Relaxed structures from a DFT study of Al on Sn's site in free-standing monolayer 1T-SnS2

They can include metastable forms and reference structures, such as a clean host or a free molecule. Learned potentials proposed many of the starting structures, and made any amorphous part.

A slab (AlS72Sn35, charge +2, net moment 1 μB), relaxed in r2SCAN+rVV10:
108
Lattice="21.931 0 0 -10.9655 18.9928 0 0 0 19" pbc="T T F"
S 16.327 1.131 7.824
S 20.092 1.104 7.906
S 9.155 13.594 7.899
S 9.117 1.053 8.028
S 12.755 1.063 7.982
S 0.01 4.216 8.035
S 3.653 4.215 8.037
S 7.294 4.214 8.035
S 10.939 4.229 8.013
S 14.58 4.261 7.976
S 18.25 4.255 7.965
S -1.822 7.392 8.041
S 5.474 7.377 8.045
S 9.127 7.378 8.03
S 12.78 7.397 8.032
S 16.435 7.406 8.031
S 7.302 10.524 8.023
S 10.978 10.53 8.03
S 1.846 13.717 8.044
S 5.507 13.728 8.02
S 0.008 16.879 8.03
S 3.677 16.885 7.994
S 7.414 16.927 8.002
S 1.829 1.05 8.054
S 5.449 1.034 8.07
S 1.831 7.384 8.056
S -3.65 10.555 8.056
S 0.011 10.552 8.058
S 3.664 10.553 8.055
S 14.616 10.561 8.06
S -5.478 13.718 8.07
S -1.817 13.713 8.055
S 12.795 13.744 8.08
S -7.31 16.874 8.09
S -3.654 16.872 8.054
S 10.98 16.898 8.067
Al 21.894 0.041 8.75
Sn 18.091 0.14 9.17
Sn 9.164 15.602 9.261
Sn 14.562 0.011 9.422
Sn 16.39 3.231 9.407
Sn 20.053 3.246 9.412
Sn 10.949 0 9.483
Sn 1.861 3.186 9.486
Sn 5.492 3.158 9.512
Sn 9.127 3.164 9.497
Sn 12.76 3.179 9.457
Sn 3.657 6.334 9.518
Sn 7.305 6.322 9.507
Sn 10.953 6.329 9.498
Sn -3.672 6.374 9.487
Sn -0.002 6.36 9.516
Sn 14.599 6.352 9.49
Sn -5.479 9.506 9.521
Sn -1.824 9.51 9.524
Sn 1.829 9.503 9.528
Sn 5.477 9.479 9.515
Sn 9.136 9.472 9.496
Sn 12.797 9.481 9.52
Sn -7.282 12.645 9.538
Sn 7.293 12.61 9.469
Sn 11.004 12.602 9.493
Sn -3.639 12.658 9.531
Sn 0.005 12.662 9.524
Sn 3.652 12.659 9.513
Sn -5.448 15.812 9.546
Sn -1.815 15.822 9.515
Sn 1.823 15.824 9.494
Sn 5.467 15.825 9.473
Sn -3.643 18.984 9.514
Sn -9.072 15.812 9.591
Sn -7.282 18.958 9.581
S 18.282 2.032 10.812
S 5.584 17.999 10.831
S 10.975 2.108 10.947
S 14.643 2.106 10.883
S 16.45 5.256 10.935
S 9.138 11.632 10.94
S 7.385 14.847 10.878
S 10.894 14.831 10.923
S 1.863 17.948 10.941
S 21.677 0.222 11.02
S 3.616 2.102 10.981
S 7.306 2.104 10.978
S -1.854 5.265 10.952
S 1.796 5.254 10.982
S 5.469 5.263 10.979
S 9.132 5.27 10.968
S 12.793 5.264 10.951
S -3.655 8.435 10.984
S -0.003 8.44 10.994
S 3.652 8.437 10.993
S 7.309 8.443 10.975
S 10.958 8.44 10.974
S 14.622 8.434 10.984
S -5.469 11.593 11.003
S -1.815 11.605 10.998
S 1.841 11.617 10.992
S 5.498 11.629 10.974
S 12.788 11.609 10.997
S -7.278 14.731 11.032
S -3.629 14.763 11.002
S 0.024 14.779 10.981
S 3.688 14.799 10.963
S -5.436 17.922 11.015
S -1.802 17.937 10.975
S -0.092 2.264 11.138
S -8.895 17.791 11.176

A slab (AlS72Sn35, net moment 1 μB), relaxed in r2SCAN+rVV10:
108
Lattice="21.931 0 0 -10.9655 18.9928 0 0 0 19" pbc="T T F"
S 12.783 13.728 7.945
S 5.512 1.078 8.029
S 9.152 1.062 8.031
S 12.799 1.058 8.041
S 10.966 4.223 8.038
S 14.624 4.221 8.045
S 9.131 7.386 8.033
S 12.793 7.385 8.022
S 16.454 7.379 8.037
S -3.647 10.537 8.021
S 0.003 10.53 8.045
S 3.645 10.533 8.049
S 7.297 10.546 8.03
S 10.958 10.558 8
S 14.621 10.555 7.996
S -5.472 13.714 7.983
S -1.821 13.71 8.017
S 1.826 13.708 8.035
S 5.47 13.716 8.032
S 9.123 13.735 8.009
S -7.269 16.924 7.98
S -3.64 16.893 8.015
S 0.005 16.883 8.03
S 3.649 16.883 8.04
S 7.282 16.893 8.031
S 10.901 17.003 8.04
S 20.131 1.029 8.088
S 16.447 1.057 8.054
S 0.029 4.172 8.111
S 3.605 4.159 8.123
S 7.302 4.222 8.054
S 18.287 4.208 8.07
S -1.815 7.358 8.063
S 1.821 7.351 8.086
S 5.46 7.359 8.064
S 1.734 0.918 8.249
Sn 12.749 15.878 9.342
Sn -7.325 12.685 9.435
Sn 10.958 12.689 9.444
Sn -5.476 15.812 9.449
Sn 3.778 0 9.499
Sn 7.351 0 9.494
Sn 10.982 0 9.5
Sn 14.629 -0.001 9.513
Sn 18.288 -0.001 9.52
Al 21.73 -0.001 9.512
Sn 20.105 3.119 9.549
Sn 5.489 3.181 9.54
Sn 9.147 3.173 9.506
Sn 12.797 3.169 9.508
Sn 16.449 3.161 9.522
Sn 7.312 6.339 9.514
Sn 10.967 6.341 9.495
Sn 14.62 6.336 9.5
Sn 18.275 6.318 9.522
Sn -1.828 9.482 9.509
Sn 1.824 9.482 9.527
Sn 5.477 9.491 9.511
Sn 9.137 9.51 9.484
Sn 12.79 9.51 9.465
Sn 16.443 9.501 9.481
Sn -3.654 12.653 9.471
Sn 0.001 12.651 9.496
Sn 3.655 12.656 9.503
Sn 7.309 12.674 9.487
Sn -1.819 15.819 9.483
Sn 1.832 15.823 9.5
Sn 5.483 15.83 9.505
Sn 9.14 15.872 9.476
Sn -0.006 6.303 9.559
Sn 3.641 6.307 9.556
Sn 1.785 3.114 9.664
S -9.225 18.073 10.762
S 10.968 8.461 10.946
S 14.61 8.463 10.947
S -5.504 11.635 10.924
S 9.152 11.628 10.939
S 12.789 11.64 10.909
S -7.357 14.832 10.872
S -3.664 14.769 10.933
S 11 14.814 10.901
S 9.17 17.96 10.943
S -0.057 1.99 10.979
S 3.703 2.07 11.017
S 7.326 2.099 10.973
S 10.965 2.11 10.969
S 14.609 2.113 10.981
S 18.248 2.103 11.001
S -1.84 5.263 11.004
S 5.496 5.279 11.005
S 9.143 5.282 10.971
S 12.787 5.288 10.966
S 16.434 5.283 10.981
S -0.007 8.438 10.995
S 3.656 8.437 10.995
S -3.669 8.451 10.967
S 7.319 8.453 10.968
S -1.837 11.608 10.956
S 1.824 11.605 10.973
S 5.487 11.608 10.964
S -0.005 14.766 10.958
S 3.652 14.766 10.968
S 7.321 14.777 10.952
S -5.45 17.913 10.962
S -1.817 17.928 10.961
S 1.826 17.933 10.971
S 5.477 17.932 10.978
S 1.823 5.267 11.055

A slab (AlS72Sn35, net moment 1 μB), relaxed in r2SCAN+rVV10:
108
Lattice="21.931 0 0 -10.9655 18.9928 0 0 0 19" pbc="T T F"
S 9.129 1.058 8.033
S 12.797 1.059 8.025
S 16.468 1.054 8.023
S 7.304 4.218 8.046
S 10.965 4.222 8.042
S 14.625 4.22 8.036
S -1.824 7.364 8.036
S 1.821 7.367 8.032
S 5.48 7.378 8.037
S 9.139 7.385 8.041
S 12.793 7.386 8.042
S 16.456 7.376 8.043
S -3.662 10.544 8.024
S -0.006 10.538 8.012
S 3.655 10.544 8.014
S 7.314 10.554 8.025
S 10.967 10.554 8.03
S 14.618 10.56 8.04
S -5.496 13.726 8.028
S -1.839 13.715 8.008
S 1.825 13.715 8
S 5.483 13.718 8.005
S 9.145 13.736 8.014
S 12.788 13.756 8.042
S -7.327 16.897 8.039
S -3.672 16.887 8.023
S -0.005 16.886 8.009
S 3.656 16.885 8.005
S 7.307 16.886 7.996
S 1.738 1.006 8.11
S 20.201 0.998 8.082
S 5.454 1.052 8.054
S -0.001 4.194 8.05
S 3.637 4.199 8.059
S 18.31 4.191 8.054
S 10.968 16.997 8.072
Sn 3.593 0.006 9.533
Sn 7.287 0.003 9.498
Sn 10.965 0 9.486
Sn 1.803 3.107 9.539
Sn 5.468 3.157 9.514
Sn 9.133 3.164 9.508
Sn 12.799 3.162 9.5
Sn 16.464 3.152 9.488
Sn -3.643 6.309 9.513
Sn 0.002 6.307 9.516
Sn 3.648 6.31 9.503
Sn 7.306 6.328 9.509
Sn 10.966 6.332 9.512
Sn 14.625 6.326 9.502
Sn -5.483 9.496 9.504
Sn -1.829 9.487 9.486
Sn 1.827 9.488 9.48
Sn 5.483 9.497 9.49
Sn 9.138 9.505 9.497
Sn 12.792 9.503 9.499
Sn -7.321 12.683 9.505
Sn -3.663 12.664 9.481
Sn -0.002 12.66 9.462
Sn 3.658 12.665 9.47
Sn 7.318 12.684 9.477
Sn 10.963 12.685 9.475
Sn -5.502 15.84 9.503
Sn -1.835 15.831 9.472
Sn 1.831 15.829 9.466
Sn 5.494 15.835 9.47
Sn -9.166 15.894 9.53
Sn 9.162 15.887 9.459
Sn 3.675 18.989 9.48
Sn 7.365 18.986 9.472
Al 0.024 0.011 9.559
Sn -1.785 3.104 9.552
S -1.826 11.609 10.943
S 1.824 11.609 10.935
S 5.483 11.618 10.941
S -0.001 14.77 10.931
S 3.656 14.774 10.932
S 7.324 14.796 10.932
S -1.83 17.933 10.947
S 1.834 17.932 10.94
S 5.504 17.936 10.937
S 9.22 17.987 10.916
S 0.006 2.02 10.967
S 3.665 2.113 11.004
S 7.312 2.108 10.973
S 10.97 2.105 10.962
S 14.631 2.102 10.958
S 18.273 2.087 10.977
S -1.822 5.263 10.982
S 1.825 5.265 10.978
S 5.484 5.278 10.976
S 9.14 5.278 10.974
S 12.8 5.273 10.972
S 16.452 5.263 10.969
S -3.649 8.44 10.963
S 0 8.443 10.958
S 3.651 8.442 10.953
S 14.622 8.443 10.968
S 7.31 8.451 10.964
S 10.966 8.451 10.97
S -5.481 11.614 10.959
S 9.139 11.625 10.953
S 12.783 11.621 10.962
S -7.319 14.785 10.969
S -3.654 14.772 10.95
S 10.947 14.787 10.964
S -5.493 17.938 10.97
S -9.211 17.981 10.96

A slab (AlS72Sn35, net moment 1 μB), relaxed in r2SCAN+rVV10:
108
Lattice="21.931 0 0 -10.9655 18.9928 0 0 0 19" pbc="T T F"
S 1.744 1.006 8.012
S 5.473 1.048 7.998
S 9.141 1.052 8.038
S -0.013 4.226 7.982
S 3.647 4.214 7.992
S 7.314 4.221 8.017
S 10.968 4.218 8.044
S 14.621 4.214 8.046
S 18.277 4.206 8.026
S -1.83 7.389 8.014
S 1.826 7.394 8.014
S 5.483 7.391 8.032
S 9.139 7.389 8.044
S 12.79 7.385 8.045
S 16.446 7.382 8.032
S -3.655 10.556 8.027
S 0.007 10.562 8.035
S 14.614 10.556 8.038
S -5.486 13.719 8.029
S -1.82 13.723 8.042
S 12.78 13.73 8.044
S -7.32 16.866 8.002
S -3.655 16.876 8.029
S 12.804 1.049 8.063
S 16.465 1.043 8.065
S 20.171 1.005 8.059
S 3.661 10.567 8.053
S 7.312 10.566 8.063
S 10.961 10.558 8.053
S 1.842 13.728 8.069
S 5.492 13.738 8.086
S 9.14 13.741 8.077
S 0.013 16.88 8.06
S 3.676 16.878 8.086
S 7.321 16.882 8.074
S 10.957 16.967 8.077
Al 0.004 0.012 9.444
Sn 3.584 0 9.429
Sn 1.789 3.11 9.423
Sn 10.966 0 9.516
Sn 14.645 0.003 9.536
Sn 18.348 0.015 9.523
Sn -1.797 3.116 9.469
Sn 5.461 3.153 9.454
Sn 9.13 3.159 9.499
Sn 12.798 3.16 9.517
Sn 16.466 3.157 9.506
Sn -3.644 6.313 9.486
Sn -0.002 6.313 9.472
Sn 3.64 6.313 9.473
Sn 7.301 6.327 9.496
Sn 10.963 6.329 9.514
Sn 14.625 6.327 9.507
Sn -5.483 9.497 9.492
Sn -1.827 9.491 9.486
Sn 1.827 9.491 9.5
Sn 5.483 9.497 9.511
Sn 9.137 9.502 9.518
Sn 12.792 9.502 9.51
Sn -7.322 12.68 9.5
Sn -3.66 12.666 9.495
Sn 0.001 12.663 9.514
Sn 3.662 12.667 9.543
Sn 7.326 12.681 9.542
Sn 10.966 12.679 9.52
Sn -5.502 15.835 9.496
Sn -1.833 15.829 9.514
Sn 1.835 15.831 9.548
Sn 9.185 15.881 9.547
Sn 12.761 15.876 9.499
Sn -3.679 18.991 9.482
Sn 5.506 15.84 9.581
S 0.003 2.005 10.882
S 3.627 2.098 10.924
S 7.283 2.109 10.947
S 1.818 5.238 10.918
S -1.816 5.254 10.935
S 5.467 5.256 10.943
S -0.003 8.427 10.949
S -9.232 17.997 10.899
S -5.526 17.954 10.931
S 9.238 17.997 10.949
S 10.955 2.112 10.979
S 14.628 2.12 10.99
S 18.293 2.124 10.979
S 9.125 5.268 10.966
S 12.792 5.275 10.976
S 16.456 5.276 10.966
S -3.652 8.434 10.952
S 3.649 8.422 10.958
S 7.305 8.43 10.975
S 10.964 8.438 10.978
S 14.624 8.441 10.967
S -5.486 11.609 10.959
S -1.834 11.6 10.963
S 1.822 11.597 10.983
S 5.488 11.601 10.995
S 9.146 11.602 10.996
S 12.797 11.607 10.976
S -7.323 14.79 10.956
S -3.667 14.775 10.964
S -0.009 14.77 10.989
S 3.655 14.771 11.018
S 7.338 14.785 11.015
S 10.983 14.772 10.998
S -1.847 17.944 10.968
S 1.829 17.946 10.997
S 5.514 17.959 11.007

A slab (AlS72Sn35, net moment 1 μB), relaxed in r2SCAN+rVV10:
108
Lattice="21.931 0 0 -10.9655 18.9928 0 0 0 19" pbc="T T F"
S 3.739 4.281 7.871
S 9.129 13.611 7.868
S -7.308 16.883 7.919
S 1.714 1.024 7.977
S 9.134 1.04 7.985
S 12.792 1.045 8.001
S 20.143 1.034 8.036
S 5.471 1.056 7.956
S 16.441 1.055 8.003
S 7.312 4.229 7.963
S 10.956 4.228 7.972
S 14.578 4.247 7.962
S 18.272 4.229 8.004
S 1.809 7.366 8.044
S 5.473 7.396 7.997
S 9.13 7.391 7.974
S 12.783 7.392 7.974
S 16.457 7.394 8.003
S -3.64 10.543 8.029
S 10.96 10.545 7.964
S 7.296 10.555 7.997
S 14.632 10.563 7.988
S -5.465 13.7 7.983
S -1.805 13.704 8.032
S 5.491 13.743 8.042
S 12.786 13.727 7.958
S -3.63 16.876 7.981
S 0.016 16.874 8.027
S 10.936 16.995 7.976
S -0.074 4.146 8.073
S -1.82 7.351 8.054
S 0.012 10.545 8.059
S 3.64 10.56 8.052
S 1.84 13.71 8.058
S 3.691 16.894 8.052
S 7.342 16.985 8.075
Sn 1.978 3.205 9.211
Sn 9.181 15.674 9.205
Al -10.902 18.955 9.291
Sn 5.513 3.151 9.418
Sn 9.134 3.162 9.442
Sn 12.764 3.172 9.444
Sn 16.379 3.207 9.429
Sn 7.312 6.332 9.444
Sn 10.956 6.337 9.442
Sn 14.601 6.354 9.446
Sn 9.137 9.495 9.444
Sn 12.794 9.502 9.444
Sn 10.994 12.643 9.418
Sn -7.304 12.677 9.439
Sn -5.487 15.831 9.429
Sn -9.14 15.87 9.4
Sn -7.348 18.974 9.4
Sn -3.664 18.981 9.437
Sn 10.963 -0.002 9.47
Sn 14.623 0.019 9.49
Sn 18.284 0.123 9.504
Sn 20.004 3.098 9.503
Sn -0.013 6.299 9.531
Sn 3.664 6.346 9.463
Sn 18.261 6.32 9.493
Sn -5.482 9.5 9.473
Sn -1.825 9.484 9.521
Sn 1.824 9.489 9.524
Sn 5.483 9.496 9.491
Sn 7.302 12.646 9.462
Sn -3.65 12.661 9.485
Sn 0.006 12.659 9.525
Sn 3.66 12.669 9.523
Sn -1.823 15.824 9.483
Sn 1.841 15.831 9.52
Sn 5.505 15.855 9.529
S 3.614 2.113 10.844
S 10.941 14.81 10.844
S -9.215 17.985 10.78
S 7.286 2.102 10.906
S 10.95 2.113 10.923
S 14.574 2.139 10.923
S 1.837 5.17 10.894
S 5.474 5.252 10.896
S 9.13 5.283 10.909
S 12.773 5.287 10.908
S 16.4 5.302 10.924
S 7.327 8.431 10.929
S 10.955 8.445 10.91
S 14.61 8.454 10.926
S -5.494 11.614 10.932
S 9.154 11.627 10.896
S 12.788 11.634 10.909
S -7.337 14.786 10.886
S -3.664 14.778 10.93
S 7.409 14.816 10.89
S -1.838 17.944 10.93
S -5.505 17.955 10.886
S 18.111 2.206 10.976
S -1.831 5.2 10.973
S -3.668 8.418 10.964
S 0.011 8.405 10.994
S 3.654 8.408 10.969
S -1.831 11.609 10.977
S 1.836 11.602 10.992
S 5.511 11.624 10.968
S -0.002 14.775 10.975
S 3.693 14.781 10.992
S 1.842 17.961 10.962
S 5.548 17.978 10.971
S -0.485 1.501 11.132
S 9.427 18.67 11.132

A slab (AlS72Sn35, charge +1), relaxed in r2SCAN+rVV10:
108
Lattice="21.931 0 0 -10.9655 18.9928 0 0 0 19" pbc="T T F"
S 9.133 13.599 7.847
S 3.753 4.284 7.854
S -7.303 16.88 7.923
S 1.709 1.043 7.99
S 12.79 1.047 7.99
S 20.145 1.034 8.042
S 5.464 1.057 7.962
S 9.13 1.052 7.988
S 16.45 1.054 7.995
S 7.323 4.227 7.974
S 10.95 4.226 7.979
S 14.588 4.241 7.957
S 18.28 4.222 7.999
S -1.813 7.357 8.044
S 1.811 7.363 8.038
S 5.483 7.404 8.003
S 9.131 7.39 7.988
S 12.781 7.397 7.98
S 16.455 7.394 7.994
S -3.637 10.54 8.018
S 0.009 10.537 8.044
S 7.295 10.541 8
S 10.968 10.536 7.972
S 3.655 10.551 8.046
S 14.621 10.56 7.99
S -5.47 13.712 7.983
S -1.809 13.706 8.019
S 1.844 13.717 8.041
S 5.494 13.742 8.031
S 12.783 13.732 7.96
S -3.644 16.875 7.982
S 0.019 16.873 8.014
S 3.688 16.886 8.037
S 10.921 16.992 7.984
S -0.052 4.13 8.079
S 7.364 16.974 8.07
Sn 1.996 3.221 9.179
Sn 9.176 15.654 9.168
Al -10.912 18.959 9.316
Sn 5.518 3.153 9.42
Sn 12.766 3.17 9.439
Sn 16.38 3.205 9.418
Sn 14.603 6.353 9.442
Sn 10.994 12.637 9.415
Sn -7.303 12.675 9.442
Sn -5.485 15.829 9.433
Sn -9.138 15.869 9.4
Sn -7.348 18.973 9.403
Sn -3.663 18.98 9.441
Sn 10.964 -0.002 9.46
Sn 14.623 0.019 9.475
Sn 18.289 0.123 9.507
Sn 20.003 3.094 9.515
Sn 9.137 3.161 9.452
Sn -0.014 6.304 9.526
Sn 7.316 6.332 9.457
Sn 10.96 6.334 9.454
Sn 18.261 6.32 9.481
Sn 3.669 6.352 9.459
Sn -5.482 9.5 9.464
Sn -1.826 9.487 9.506
Sn 1.822 9.492 9.513
Sn 5.484 9.497 9.494
Sn 9.139 9.491 9.456
Sn 12.796 9.5 9.452
Sn 7.299 12.641 9.452
Sn -3.65 12.66 9.475
Sn 0.004 12.66 9.506
Sn 3.657 12.67 9.509
Sn -1.823 15.824 9.473
Sn 1.838 15.832 9.501
Sn 5.5 15.854 9.517
S 3.575 2.131 10.827
S 10.905 14.832 10.821
S -9.219 17.983 10.78
S 7.286 2.103 10.913
S 10.948 2.113 10.92
S 14.579 2.136 10.913
S 1.833 5.148 10.874
S 5.468 5.252 10.899
S 9.128 5.274 10.921
S 12.782 5.282 10.91
S 16.404 5.298 10.915
S -3.658 8.423 10.95
S 7.315 8.44 10.938
S 10.962 8.451 10.921
S 14.608 8.456 10.923
S -5.489 11.611 10.927
S 9.151 11.633 10.895
S 12.785 11.633 10.912
S -7.334 14.792 10.887
S -3.667 14.78 10.924
S 7.425 14.833 10.864
S -5.511 17.948 10.888
S -1.833 17.942 10.924
S 1.844 17.95 10.944
S 18.1 2.21 10.972
S -1.826 5.203 10.968
S 0.004 8.413 10.981
S 3.654 8.419 10.963
S -1.829 11.602 10.961
S 1.835 11.605 10.976
S 5.503 11.621 10.96
S 0.005 14.778 10.958
S 3.684 14.785 10.974
S 5.548 17.973 10.96
S 9.419 18.669 11.143
S -0.5 1.504 11.153

A slab (AlS72Sn35, charge +1), relaxed in r2SCAN+rVV10:
108
Lattice="21.931 0 0 -10.9655 18.9928 0 0 0 19" pbc="T T F"
S 16.384 1.114 7.661
S 14.593 4.237 7.736
S 12.766 7.378 7.746
S 16.438 7.394 7.726
S 10.958 10.518 7.748
S -3.636 10.566 7.738
S 14.612 10.551 7.732
S 9.142 13.589 7.65
S -5.464 13.724 7.747
S 9.113 1.053 7.811
S 12.77 1.056 7.759
S 7.263 4.197 7.849
S 10.926 4.213 7.777
S 18.288 4.219 7.764
S -1.804 7.401 7.767
S 1.833 7.37 7.849
S 5.453 7.351 7.842
S 9.104 7.358 7.789
S 3.666 10.55 7.818
S 7.287 10.511 7.779
S 0.029 10.562 7.788
S -1.796 13.73 7.774
S 1.861 13.731 7.797
S 5.508 13.727 7.791
S 12.785 13.72 7.757
S -7.293 16.893 7.786
S -3.64 16.893 7.796
S 0.023 16.89 7.794
S 3.689 16.896 7.783
S 7.388 16.925 7.82
S 5.438 1.054 7.878
S 0.019 4.205 7.91
S 3.609 4.176 7.922
S 10.911 16.99 7.959
S 1.7 1.035 8.059
S 20.265 0.973 8.063
Sn 9.167 15.588 9.038
Sn 18.154 0.165 9.066
Sn 14.594 0.023 9.213
Sn 12.765 3.176 9.22
Sn 16.408 3.241 9.214
Sn 10.948 6.321 9.242
Sn -3.669 6.383 9.203
Sn 14.6 6.352 9.204
Sn -5.477 9.51 9.191
Sn -1.826 9.515 9.227
Sn 9.13 9.462 9.238
Sn 12.796 9.477 9.214
Sn -7.278 12.643 9.205
Sn 7.295 12.601 9.228
Sn 11.004 12.595 9.217
Sn -3.639 12.664 9.217
Sn -5.464 15.814 9.24
Sn 5.5 15.84 9.25
Sn 10.958 0.002 9.258
Sn 9.118 3.157 9.281
Sn 20.05 3.228 9.306
Sn 3.638 6.322 9.343
Sn 7.291 6.31 9.298
Sn -0.022 6.356 9.305
Sn 1.826 9.502 9.284
Sn 5.47 9.47 9.285
Sn 0.011 12.669 9.254
Sn 3.66 12.665 9.272
Sn -9.076 15.784 9.264
Sn -1.814 15.827 9.255
Sn 1.84 15.833 9.262
Al -10.772 18.852 9.315
Sn -3.655 18.98 9.294
Sn 5.466 3.145 9.367
Sn 1.828 3.168 9.44
Sn -7.301 18.949 9.362
S 10.975 2.11 10.719
S 14.614 2.122 10.667
S 18.171 2.118 10.696
S 9.141 5.271 10.74
S 12.791 5.279 10.687
S 16.422 5.319 10.676
S -1.915 5.381 10.737
S 7.314 8.442 10.74
S 10.967 8.439 10.697
S 14.621 8.45 10.67
S -3.679 8.474 10.676
S -0.019 8.475 10.739
S -5.472 11.593 10.673
S -1.826 11.615 10.701
S 1.837 11.627 10.737
S 5.5 11.623 10.735
S 9.144 11.603 10.677
S 12.807 11.59 10.684
S -7.276 14.697 10.705
S 10.924 14.741 10.663
S -3.641 14.755 10.704
S 0.022 14.777 10.724
S 3.698 14.799 10.727
S 7.397 14.815 10.661
S -9.07 17.786 10.737
S -1.799 17.926 10.738
S 1.872 17.95 10.715
S 5.599 17.993 10.655
S 7.321 2.09 10.782
S 1.787 5.317 10.839
S 5.474 5.275 10.803
S 3.649 8.458 10.774
S -5.443 17.89 10.766
S 3.651 2.066 10.863
S -0.203 2.485 11.109
S 21.272 0.515 11.35

A slab (AlS72Sn35, charge +2, net moment 1 μB), relaxed in HSE06:
108
Lattice="21.9573 0 0 -10.9787 19.0156 0 0 0 19" pbc="T T F"
S 16.339 1.14 7.814
S 20.128 1.101 7.935
S 9.172 13.602 7.893
S 12.762 1.068 7.991
S 10.947 4.234 8.032
S 14.593 4.269 7.982
S 18.276 4.258 7.975
S 9.137 7.384 8.047
S 12.793 7.406 8.043
S 16.455 7.416 8.039
S 7.313 10.532 8.026
S 10.992 10.541 8.04
S 1.844 13.735 8.046
S 5.514 13.744 8.015
S 0.001 16.903 8.045
S 3.678 16.907 7.992
S 7.428 16.951 8.001
S 5.455 1.037 8.113
S 1.839 1.055 8.092
S 9.121 1.056 8.059
S 0.013 4.213 8.064
S 3.663 4.218 8.068
S 7.302 4.217 8.066
S -1.822 7.4 8.051
S 1.834 7.389 8.07
S 5.482 7.381 8.062
S -3.655 10.572 8.068
S 0.01 10.565 8.065
S 3.668 10.563 8.057
S 14.633 10.578 8.074
S -5.486 13.743 8.096
S -1.823 13.734 8.072
S 12.813 13.764 8.101
S -7.322 16.901 8.132
S -3.664 16.897 8.089
S 10.996 16.929 8.095
Al -0.025 0.045 8.796
Sn 18.101 0.147 9.141
Sn 9.175 15.61 9.237
Sn 14.574 0.011 9.405
Sn 16.407 3.239 9.393
Sn 20.074 3.247 9.419
Sn 7.3 12.622 9.45
Sn 10.96 0.001 9.488
Sn 1.868 3.194 9.505
Sn 5.501 3.165 9.536
Sn 9.139 3.169 9.511
Sn 12.775 3.185 9.454
Sn 3.663 6.345 9.524
Sn 7.314 6.331 9.515
Sn 10.966 6.337 9.499
Sn -3.676 6.384 9.478
Sn -0.001 6.368 9.517
Sn 14.616 6.361 9.483
Sn -5.485 9.518 9.515
Sn -1.826 9.522 9.515
Sn 1.831 9.515 9.518
Sn 5.483 9.491 9.506
Sn 9.148 9.484 9.49
Sn 12.813 9.493 9.516
Sn 11.02 12.614 9.487
Sn -7.291 12.661 9.544
Sn -3.644 12.674 9.533
Sn 0.005 12.678 9.516
Sn 3.655 12.675 9.494
Sn -1.818 15.842 9.522
Sn 1.825 15.844 9.482
Sn 5.475 15.846 9.45
Sn -3.648 19.008 9.538
Sn -9.086 15.83 9.608
Sn -5.455 15.832 9.569
Sn -7.289 18.985 9.612
S 18.295 2.03 10.785
S 7.394 14.863 10.839
S 5.589 18.023 10.79
S 10.994 2.111 10.937
S 14.664 2.106 10.854
S -1.861 5.275 10.934
S 12.811 5.272 10.931
S 16.469 5.263 10.91
S 5.504 11.647 10.942
S 9.145 11.649 10.912
S 3.696 14.818 10.928
S 10.896 14.841 10.9
S 1.869 17.968 10.916
S 3.622 2.111 10.992
S 7.32 2.111 10.984
S 1.801 5.272 10.974
S 5.477 5.279 10.976
S 9.147 5.282 10.96
S -3.66 8.446 10.961
S 14.64 8.444 10.962
S -0.003 8.455 10.972
S 3.657 8.456 10.972
S 7.318 8.461 10.956
S 10.97 8.453 10.956
S -5.475 11.605 10.988
S -1.814 11.618 10.977
S 1.846 11.633 10.963
S 12.802 11.619 10.98
S -7.291 14.746 11.031
S -3.63 14.777 10.998
S 0.03 14.795 10.961
S -5.441 17.943 11.026
S -1.799 17.957 10.972
S 21.739 0.245 11.06
S -0.086 2.286 11.142
S -8.917 17.817 11.186
